Relaxed surfaces of SrCu4Zn2 (Pnma)

Miller indices refer to the conventional cell with roughly a = 8.3 Å, b = 5.2 Å, c = 10.3 Å. A slab's termination, or an adsorbate's site, needn't be the most stable one. Unless it was free, the lattice is the bulk crystal's, which may come from another functional.

A (011) slab (48 Cu, 12 Sr and 24 Zn atoms), relaxed in r2SCAN:
84
Lattice="8.2773 0 0 0 11.4696 0 0 0 28.276" pbc="T T F"
Sr 6.241 1.266 7.587
Sr 6.175 7.001 7.587
Zn 1.127 0.23 8.172
Cu 4.561 3.924 8.191
Zn 3.011 5.964 8.172
Cu 7.855 9.659 8.191
Zn 3.087 1.914 8.323
Zn 1.052 7.649 8.323
Cu 0.653 5.163 8.771
Cu 3.486 10.898 8.771
Cu 0.559 2.625 8.907
Cu 3.579 8.359 8.907
Cu 6.778 4.003 9.374
Cu 5.638 9.738 9.374
Cu 2.606 3.976 9.687
Cu 1.533 9.711 9.687
Cu 4.874 5.572 9.869
Cu 7.542 11.307 9.869
Zn 4.979 0.494 10.397
Cu 4.663 2.939 10.427
Zn 7.437 6.229 10.397
Cu 7.753 8.674 10.427
Cu 0.475 3.971 11.001
Cu 3.664 9.706 11.001
Sr 1.87 1.068 11.093
Zn 7.017 1.997 11.11
Sr 2.269 6.803 11.093
Zn 5.399 7.731 11.11
Zn 2.895 3.759 12.497
Zn 1.244 9.493 12.497
Cu 4.646 1.687 12.61
Sr 6.01 4.688 12.55
Cu 7.77 7.422 12.61
Sr 6.406 10.423 12.55
Cu 0.486 2.75 13.249
Zn 0.752 5.212 13.152
Cu 3.652 8.485 13.249
Zn 3.386 10.947 13.152
Cu 0.543 0.265 13.696
Cu 3.596 5.999 13.696
Cu 6.739 1.705 14.094
Cu 5.677 7.44 14.094
Cu 2.6 1.686 14.182
Cu 1.538 7.421 14.182
Cu 4.681 3.127 14.58
Cu 7.734 8.861 14.58
Cu 4.625 0.641 15.027
Cu 7.791 6.376 15.027
Zn 7.525 3.914 15.124
Zn 4.891 9.649 15.124
Cu 0.507 1.704 15.666
Sr 2.268 4.438 15.726
Cu 3.632 7.439 15.666
Sr 1.871 10.172 15.726
Zn 5.382 5.367 15.779
Zn 7.034 11.102 15.779
Zn 2.878 1.395 17.166
Sr 6.008 2.323 17.183
Zn 1.26 7.129 17.166
Sr 6.408 8.058 17.183
Cu 7.802 5.155 17.275
Cu 4.614 10.89 17.275
Cu 0.524 0.452 17.849
Cu 3.615 6.187 17.849
Zn 0.84 2.897 17.879
Zn 3.298 8.632 17.879
Cu 3.403 3.554 18.407
Cu 0.735 9.288 18.407
Cu 5.671 5.15 18.589
Cu 6.744 10.885 18.589
Cu 1.5 5.123 18.902
Cu 2.639 10.858 18.902
Cu 4.698 0.767 19.369
Cu 7.718 6.501 19.369
Cu 7.625 3.963 19.505
Cu 4.791 9.698 19.505
Zn 7.225 1.477 19.953
Zn 5.191 7.212 19.953
Zn 5.266 3.162 20.104
Cu 3.717 5.202 20.085
Zn 7.15 8.896 20.104
Cu 0.422 10.937 20.085
Sr 2.103 2.125 20.689
Sr 2.036 7.86 20.689

A (010) slab (32 Cu, 8 Sr and 16 Zn atoms), relaxed in r2SCAN with the first 24 atoms held:
56
Lattice="8.2773 0 0 0 10.2309 0 0 0 25.8012" pbc="T T F"
Zn 3.388 0.156 11.604
Cu 0.57 1.069 11.604
Cu 6.772 2.52 11.604
Cu 2.633 2.595 11.604
Cu 4.708 4.046 11.604
Zn 7.526 4.96 11.604
Sr 2.241 5.746 11.604
Zn 5.359 6.569 11.604
Zn 1.22 8.777 11.604
Sr 6.38 9.601 11.604
Cu 4.66 1.958 12.917
Cu 0.522 3.158 12.917
Cu 7.755 7.073 12.885
Cu 3.617 8.273 12.885
Sr 1.898 0.63 14.197
Zn 7.057 1.454 14.197
Zn 2.919 3.662 14.197
Sr 6.036 4.485 14.197
Zn 0.751 5.271 14.197
Cu 3.569 6.185 14.197
Cu 5.644 7.636 14.197
Cu 1.505 7.71 14.197
Cu 7.708 9.162 14.197
Zn 4.89 10.075 14.197
Cu 7.802 6.947 8.037
Cu 3.664 8.399 8.037
Sr 2.018 0.729 8.732
Sr 6.157 4.386 8.732
Zn 1.105 5.231 8.755
Zn 5.244 10.115 8.755
Cu 3.529 6.173 8.998
Cu 7.667 9.173 8.998
Cu 5.681 7.583 9.126
Cu 1.543 7.763 9.126
Zn 7.221 1.37 9.455
Zn 3.083 3.746 9.455
Cu 4.707 1.895 10.264
Cu 0.569 3.22 10.264
Cu 7.79 7.091 10.41
Cu 3.652 8.255 10.41
Cu 4.626 1.976 15.391
Cu 0.487 3.139 15.391
Cu 7.709 7.011 15.537
Cu 3.57 8.336 15.537
Zn 5.195 6.485 16.346
Zn 1.056 8.861 16.346
Cu 6.735 2.468 16.675
Cu 2.596 2.647 16.675
Cu 0.61 1.058 16.803
Cu 4.748 4.058 16.803
Zn 3.034 0.116 17.046
Zn 7.172 5 17.046
Sr 2.12 5.845 17.069
Sr 6.259 9.502 17.069
Cu 4.613 1.832 17.764
Cu 0.475 3.284 17.764

A (110) slab (48 Cu, 12 Sr and 24 Zn atoms), relaxed in r2SCAN with the first 28 atoms held:
84
Lattice="9.7669 0 0 0 10.2309 0 0 0 27.9766" pbc="T T F"
Cu 6.054 4.046 12.094
Zn 1.325 5.271 12.19
Zn 6.605 6.569 12.439
Cu 9.316 7.073 12.626
Cu 1.964 7.71 12.59
Cu 4.45 8.273 12.599
Sr 2.296 0.63 12.799
Sr 7.471 9.601 12.981
Cu 5.317 1.958 13.18
Cu 7.803 2.52 13.189
Cu 0.451 3.158 13.153
Zn 3.162 3.662 13.341
Zn 8.442 4.96 13.59
Cu 3.713 6.185 13.686
Cu 9.562 1.069 14.291
Zn 4.832 10.075 14.387
Zn 0.346 8.777 14.636
Cu 7.957 7.073 14.796
Cu 5.471 7.636 14.787
Cu 3.057 8.273 14.823
Sr 5.804 4.485 14.996
Sr 1.211 5.746 15.178
Cu 3.958 1.958 15.35
Cu 1.544 2.595 15.386
Cu 8.825 3.158 15.377
Zn 6.669 1.454 15.538
Zn 2.183 0.156 15.787
Cu 7.22 9.162 15.883
Zn 4.119 5.156 7.792
Cu 8.616 4.098 7.896
Sr 4.993 0.457 8.162
Cu 6.631 5.716 8.239
Sr 0.407 9.65 8.234
Zn 9.083 6.525 8.31
Cu 4.805 7.465 8.373
Cu 7.146 8.096 8.438
Cu 2.439 7.07 8.457
Zn 1.331 4.894 8.652
Cu 7.997 2.011 8.942
Cu 0.648 2.549 8.938
Cu 3.154 3.181 8.907
Zn 5.846 3.496 9.069
Cu 2.454 1.042 9.883
Zn 7.562 10.049 9.921
Cu 0.905 6.983 10.346
Zn 2.976 8.798 10.26
Cu 8.245 7.693 10.517
Cu 5.817 8.246 10.503
Sr 8.517 4.527 10.637
Sr 4.002 5.718 10.723
Cu 6.663 1.893 11.003
Cu 4.276 2.562 10.994
Cu 1.796 3.171 11.015
Zn 9.417 1.413 11.111
Zn 4.891 0.14 11.304
Cu 0.318 9.173 11.284
Cu 3.189 4.058 16.693
Zn 8.384 5.256 16.673
Zn 3.857 6.529 16.866
Cu 6.611 7.008 16.973
Cu 8.999 7.677 16.983
Cu 1.711 8.286 16.961
Sr 9.273 0.603 17.253
Sr 4.757 9.642 17.34
Cu 5.029 2.578 17.459
Cu 7.457 3.131 17.474
Cu 2.602 1.867 17.631
Zn 0.531 3.682 17.717
Zn 5.712 4.934 18.056
Cu 1.054 6.157 18.094
Zn 7.428 8.611 18.907
Cu 5.277 7.127 19.035
Cu 2.86 7.664 19.039
Cu 0.353 8.297 19.069
Zn 2.177 10.01 19.325
Cu 1.068 1.955 19.52
Cu 6.128 2.981 19.538
Cu 8.47 2.349 19.603
Cu 6.643 0.601 19.738
Zn 4.191 1.409 19.667
Sr 3.101 4.534 19.743
Sr 8.281 5.572 19.815
Cu 4.658 9.214 20.081
Zn 9.155 0.041 20.185

A (001) slab (32 Cu, 8 Sr and 16 Zn atoms), relaxed in r2SCAN with the first 31 atoms held:
56
Lattice="5.1846 0 0 0 8.2773 0 0 0 35.3873" pbc="T T F"
Sr 3.888 6.036 12.341
Zn 1.296 7.526 12.815
Zn 3.888 0.751 13.127
Sr 1.296 2.241 13.601
Cu 3.888 3.569 14.04
Zn 1.296 5.359 14.425
Cu 0.016 7.755 14.929
Cu 2.576 7.755 14.929
Cu 3.888 5.644 15.492
Cu 3.888 1.505 15.566
Cu 0.016 3.617 16.129
Cu 2.576 3.617 16.129
Zn 1.296 1.22 16.633
Cu 3.888 7.708 17.017
Sr 1.296 6.38 17.456
Zn 3.888 4.89 17.931
Zn 1.296 3.388 18.242
Sr 3.888 1.898 18.717
Cu 1.296 0.57 19.156
Zn 3.888 7.057 19.54
Cu 2.608 4.66 20.044
Cu 5.169 4.66 20.044
Cu 1.296 6.772 20.607
Cu 1.296 2.633 20.682
Cu 2.608 0.522 21.244
Cu 5.169 0.522 21.244
Zn 3.888 2.919 21.748
Cu 1.296 4.708 22.133
Sr 3.888 6.036 22.572
Zn 1.296 7.526 23.046
Zn 3.888 0.751 23.358
Zn 3.888 5.445 7.793
Zn 1.296 6.094 8.102
Sr 3.888 2.077 8.327
Cu 1.296 0.236 8.973
Zn 3.888 7.296 9.458
Cu 2.61 4.633 9.769
Cu 5.167 4.633 9.769
Cu 1.296 2.59 10.327
Cu 1.296 6.686 10.523
Cu 2.611 0.589 11.002
Cu 5.166 0.589 11.002
Zn 3.888 2.931 11.451
Cu 1.296 4.599 11.868
Sr 1.296 2.244 23.739
Cu 3.888 3.595 24.249
Zn 1.296 5.342 24.659
Cu 0.037 7.708 25.171
Cu 2.555 7.708 25.171
Cu 3.888 1.53 25.798
Cu 3.888 5.623 25.817
Cu 0.059 3.559 26.255
Cu 2.533 3.559 26.255
Zn 1.296 1.248 26.626
Cu 3.888 7.815 27.151
Sr 1.296 6.13 27.711
